Relaxed structures: Fddd RuAl2(001) on P-3m1 SrZn2P2(0001)

3 cells of RuAl2(001) on 4 of SrZn2P2(0001), with [310] along [11-20]; the film is strained by +2.2% and +0.0% in the plane and −0.2% along its normal. The learned potential PET-MAD placed the film on the substrate, for up to three pairs of terminations. DFT then relaxed up to 6 Å on each side of the interface, with the rest of the substrate held and the rest of the film rigid, and the same atoms of each slab alone.

The interface (66 Al, 32 P, 33 Ru, 16 Sr and 32 Zn atoms), relaxed in r2SCAN+rVV10:
179
Lattice="8.1361 0 0 -4.0681 7.0461 0 0 0 64" pbc="T T F"
Zn 2.032 1.176 6.855
Zn 6.1 1.176 6.855
Zn -0.002 4.699 6.855
Zn 4.066 4.699 6.855
P -0.003 2.349 7.202
P 4.065 2.349 7.202
P -2.037 5.872 7.202
P 2.031 5.872 7.202
Sr 4.066 0.001 9.269
Sr 8.134 0.001 9.269
Sr 2.032 3.524 9.269
Sr 6.1 3.524 9.269
P 2.033 1.174 11.204
P 6.101 1.174 11.204
P -0.001 4.697 11.204
P 4.067 4.697 11.204
Zn 0 2.349 11.867
Zn 4.068 2.349 11.867
Zn -2.034 5.872 11.867
Zn 2.034 5.872 11.867
Zn 2.034 1.174 13.71
Zn 6.102 1.174 13.71
Zn 0 4.697 13.71
Zn 4.068 4.697 13.71
P 0 2.349 14.377
P 4.068 2.349 14.377
P -2.034 5.872 14.377
P 2.034 5.872 14.377
Sr 0 0 16.328
Sr 4.068 0 16.328
Sr -2.034 3.523 16.328
Sr 2.034 3.523 16.328
P 2.034 1.174 18.28
P 6.102 1.174 18.28
P 0 4.697 18.28
P 4.068 4.697 18.28
Zn 0 2.349 18.947
Zn 4.068 2.349 18.947
Zn -2.034 5.872 18.947
Zn 2.034 5.872 18.947
Zn 2.034 1.174 20.79
Zn 6.102 1.174 20.79
Zn 0 4.697 20.79
Zn 4.068 4.697 20.79
P 0 2.349 21.456
P 4.068 2.349 21.456
P -2.034 5.872 21.456
P 2.034 5.872 21.456
Sr 0 0 23.408
Sr 4.068 0 23.408
Sr -2.034 3.523 23.408
Sr 2.034 3.523 23.408
P 2.034 1.174 25.359
P 6.102 1.174 25.359
P 0 4.697 25.359
P 4.068 4.697 25.359
Zn 0 2.349 26.026
Zn 4.068 2.349 26.026
Zn -2.034 5.872 26.026
Zn 2.034 5.872 26.026
Zn 2.034 1.174 27.869
Zn 6.102 1.174 27.869
Zn 0 4.697 27.869
Zn 4.068 4.697 27.869
P 0.002 2.356 28.52
P -2.025 5.869 28.522
P 2.016 5.86 28.533
P 4.063 2.343 28.558
Sr 8.124 0.004 30.392
Sr -2.018 3.537 30.458
Sr 1.994 3.488 30.512
Sr -0.055 7.039 30.519
P 6.076 1.143 32.197
P 4.022 4.703 32.162
P 2.056 1.194 32.737
Zn 4.209 2.444 33.047
Zn 2.139 5.93 33.001
Zn -0.102 2.102 33.057
Zn -2.319 5.912 33.062
P -0.038 4.691 33.15
Al 6.674 0.688 35.11
Al 3.928 5.434 35.107
Ru 1.276 0.739 35.165
Al 3.979 0.76 35.258
Ru 5.285 3.045 35.345
Al -0.083 3.127 35.334
Al 2.659 3.052 35.254
Al -1.425 5.389 35.329
Ru 1.227 5.404 35.306
Al 6.021 1.886 37.41
Al 4.616 4.245 37.412
Al 1.934 4.256 37.449
Ru 3.295 6.597 37.398
Al 0.566 1.837 37.456
Ru 3.269 1.881 37.455
Ru -0.793 4.232 37.462
Al -2.134 6.644 37.452
Al 0.542 6.556 37.453
Ru -0.796 1.881 39.618
Al 1.944 1.915 39.636
Al 4.625 1.85 39.619
Al 0.546 4.203 39.636
Ru 3.28 4.236 39.617
Al -2.145 4.257 39.625
Al -3.527 6.551 39.62
Ru -0.792 6.579 39.629
Al 1.948 6.609 39.618
Al -0.093 0.741 41.806
Al 2.579 0.675 41.808
Ru 5.309 0.709 41.806
Al -1.489 3.024 41.808
Ru 1.241 3.058 41.806
Al 3.975 3.089 41.806
Ru -2.827 5.406 41.806
Al -0.093 5.438 41.806
Al 2.579 5.373 41.808
Ru 1.241 0.708 43.996
Al 3.975 0.74 43.997
Al 6.647 0.677 43.994
Al 2.579 3.025 43.994
Al -0.093 3.089 43.997
Ru 5.309 3.056 43.996
Al -1.49 5.374 43.994
Ru 1.241 5.405 43.996
Al 3.975 5.438 43.997
Al 0.545 1.85 46.185
Ru 3.275 1.883 46.183
Al 6.009 1.915 46.182
Ru -0.793 4.232 46.183
Al 4.613 4.199 46.185
Al 1.941 4.264 46.182
Al 0.545 6.547 46.185
Al -2.127 6.612 46.182
Ru 3.275 6.581 46.183
Ru -0.793 1.882 48.372
Al 1.941 1.915 48.373
Al 4.613 1.851 48.37
Al 0.544 4.2 48.37
Ru 3.275 4.231 48.372
Al -2.127 4.263 48.373
Al -3.524 6.548 48.37
Ru -0.793 6.579 48.372
Al 1.941 6.612 48.373
Al -0.093 0.741 50.558
Al 2.579 0.675 50.561
Ru 5.309 0.709 50.559
Al -1.489 3.024 50.561
Ru 1.241 3.058 50.559
Al 3.975 3.089 50.558
Ru -2.827 5.406 50.559
Al -0.093 5.438 50.558
Al 2.579 5.373 50.561
Ru 1.24 0.709 52.716
Al 3.975 0.739 52.743
Al 6.646 0.682 52.741
Al 2.578 3.03 52.741
Al -0.093 3.088 52.743
Ru 5.308 3.057 52.716
Al -1.49 5.379 52.741
Ru 1.24 5.406 52.716
Al 3.975 5.437 52.743
Al 0.553 1.849 54.94
Ru 3.272 1.88 54.864
Al 5.991 1.911 54.938
Ru -0.796 4.229 54.864
Al 4.622 4.198 54.94
Al 1.923 4.26 54.938
Al 0.553 6.546 54.94
Al -2.145 6.609 54.938
Ru 3.272 6.577 54.864
Ru -0.795 1.881 56.998
Ru 3.273 4.23 56.998
Ru -0.795 6.579 56.998
Al 1.954 1.882 57.188
Al 4.589 1.879 57.189
Al -2.114 4.23 57.188
Al 0.52 4.228 57.189
Al -3.548 6.577 57.189
Al 1.954 6.579 57.188

The strained slab of Fddd RuAl2(001) alone (66 Al and 33 Ru atoms), relaxed in r2SCAN+rVV10:
99
Lattice="8.1361 0 0 -4.0681 7.0461 0 0 0 35.84" pbc="T T F"
Al 3.896 0.729 6.928
Al 6.635 0.662 6.928
Al 2.567 3.011 6.928
Al -0.172 3.078 6.928
Al -1.501 5.359 6.928
Al 3.896 5.427 6.928
Ru 1.198 0.696 7.059
Ru 5.267 3.045 7.059
Ru 1.198 5.394 7.059
Al 0.503 1.853 9.167
Ru 3.233 1.871 9.188
Al 5.965 1.889 9.167
Ru -0.835 4.22 9.188
Al 1.897 4.238 9.167
Al 4.571 4.201 9.167
Al -2.171 6.587 9.167
Al 0.503 6.55 9.167
Ru 3.233 6.568 9.188
Al 4.571 1.84 11.36
Ru -0.835 1.871 11.361
Al 1.896 1.902 11.361
Al 0.503 4.189 11.36
Ru 3.233 4.22 11.361
Al -2.172 4.25 11.361
Al -3.565 6.537 11.36
Ru -0.835 6.569 11.361
Al 1.896 6.599 11.361
Al -0.135 0.73 13.542
Al 2.537 0.664 13.545
Ru 5.267 0.698 13.543
Al -1.531 3.013 13.545
Ru 1.199 3.046 13.543
Al 3.933 3.078 13.542
Ru -2.869 5.395 13.543
Al -0.135 5.427 13.542
Al 2.537 5.362 13.545
Ru 1.2 0.696 15.732
Al 3.933 0.729 15.733
Al 6.605 0.666 15.73
Al 2.537 3.014 15.73
Ru 5.268 3.045 15.732
Al -0.135 3.078 15.733
Al -1.531 5.363 15.73
Ru 1.2 5.394 15.732
Al 3.933 5.427 15.733
Al 0.503 1.839 17.921
Ru 3.233 1.872 17.919
Al 5.968 1.904 17.918
Ru -0.835 4.221 17.919
Al 4.571 4.187 17.921
Al 1.899 4.253 17.918
Al 0.503 6.536 17.921
Al -2.169 6.601 17.918
Ru 3.233 6.569 17.919
Al 4.571 1.84 20.107
Ru -0.834 1.871 20.109
Al 1.899 1.904 20.109
Al 0.503 4.189 20.107
Ru 3.234 4.219 20.109
Al -2.169 4.252 20.109
Al -3.565 6.537 20.107
Ru -0.834 6.568 20.109
Al 1.899 6.601 20.109
Al -0.135 0.73 22.295
Al 2.537 0.664 22.297
Ru 5.267 0.698 22.296
Al -1.531 3.013 22.297
Ru 1.199 3.046 22.296
Al 3.933 3.078 22.295
Ru -2.869 5.395 22.296
Al -0.135 5.427 22.295
Al 2.537 5.362 22.297
Ru 1.198 0.698 24.452
Al 3.934 0.728 24.479
Al 6.605 0.671 24.477
Al 2.537 3.019 24.477
Ru 5.266 3.046 24.452
Al -0.135 3.077 24.479
Al -1.531 5.368 24.477
Ru 1.198 5.395 24.452
Al 3.934 5.426 24.479
Ru 3.23 1.869 26.601
Ru -0.838 4.218 26.601
Ru 3.23 6.566 26.601
Al 0.512 1.838 26.676
Al 5.95 1.9 26.675
Al 1.882 4.249 26.675
Al 4.58 4.186 26.676
Al 0.512 6.535 26.676
Al -2.187 6.598 26.675
Ru -0.837 1.87 28.734
Ru 3.231 4.219 28.734
Ru -0.837 6.567 28.734
Al 1.912 1.871 28.925
Al 4.547 1.868 28.926
Al -2.156 4.219 28.925
Al 0.479 4.217 28.926
Al -3.589 6.566 28.926
Al 1.912 6.568 28.925
